Relaxed point defects in TiAs2O7 (C2)

Each is one defect in a periodic cell, named by the atoms that it adds and removes. Nearby atoms may have rearranged, and its site needn't be the most stable one. Unless it was free, the lattice is the bulk crystal's, which may come from another functional.

One O vacancy (As16O55Ti8), relaxed in r2SCAN:
79
Lattice="4.6777 0 9.2095 6.8347 8.0468 -0.0253 -18.3471 0 -9.1588" pbc="T T T"
As -10.558 8.034 -7.351
As -13.966 3.958 -7.332
As -10.135 3.962 -6.471
As -6.692 8.004 -6.478
O -13.105 4.171 -5.917
O -13.228 1.469 -5.797
O -9.769 5.466 -5.834
O -10.792 2.938 -5.337
O -7.404 6.996 -5.338
Ti -12.603 2.814 -4.595
Ti -9.177 6.806 -4.621
O -7.546 2.949 -3.86
O -4.142 6.949 -3.878
O -11.971 1.473 -3.352
O -8.566 5.478 -3.362
O -8.679 0.169 -3.308
O -5.232 4.131 -3.283
As -4.749 8.019 -2.766
As -8.179 3.985 -2.708
O -6.271 7.246 -2.369
O -9.694 3.211 -2.291
O -2.86 3.224 -2.297
O 0.512 7.208 -2.323
As -14.563 0.016 -1.928
As -11.194 3.977 -1.863
As -4.372 3.972 -1.853
As -0.993 8.008 -1.914
O -10.753 0.144 -1.305
O -7.433 1.452 -1.26
O -7.318 4.16 -1.301
O -0.502 4.173 -1.341
O -4.011 0.053 -1.243
O -4.04 5.479 -1.222
O -1.625 6.972 -0.767
O -5.006 2.905 -0.741
Ti 3.668 6.797 -0.141
Ti 0.014 2.859 -0.023
Ti -3.421 6.843 0.007
Ti -6.798 2.73 0.054
O -1.79 2.953 0.743
O -5.235 6.991 0.73
O -8.64 2.927 0.75
O -6.28 1.417 1.238
O 0.615 1.498 1.216
O -2.835 5.477 1.237
O 4.01 5.464 1.177
O -2.957 0.075 1.276
O -6.315 4.156 1.323
O 0.532 4.202 1.284
O -9.762 0.129 1.358
As 1.028 7.839 1.672
As -2.458 3.982 1.872
O 6.268 7.256 2.177
O -3.949 3.193 2.315
O 2.877 3.195 2.261
O -0.554 7.223 2.325
As 1.388 3.985 2.711
As 4.784 8.015 2.679
O -5.048 0.106 3.254
O 1.774 0.126 3.28
O -1.687 1.47 3.322
O -1.581 4.164 3.285
O 1.772 5.492 3.298
O 0.727 2.951 3.834
O 4.163 6.977 3.815
Ti 2.309 6.917 4.498
Ti -1.078 2.815 4.607
O 3.964 2.959 5.348
O 7.378 6.928 5.36
O -0.47 1.423 5.833
O 2.936 5.513 5.806
O 2.802 0.17 5.909
O 6.279 4.176 5.891
As 3.297 4.033 6.442
As 6.692 7.971 6.455
O 4.095 1.463 7.964
O 7.5 5.474 7.973
O 10.004 6.957 8.348
O 6.493 2.95 8.431
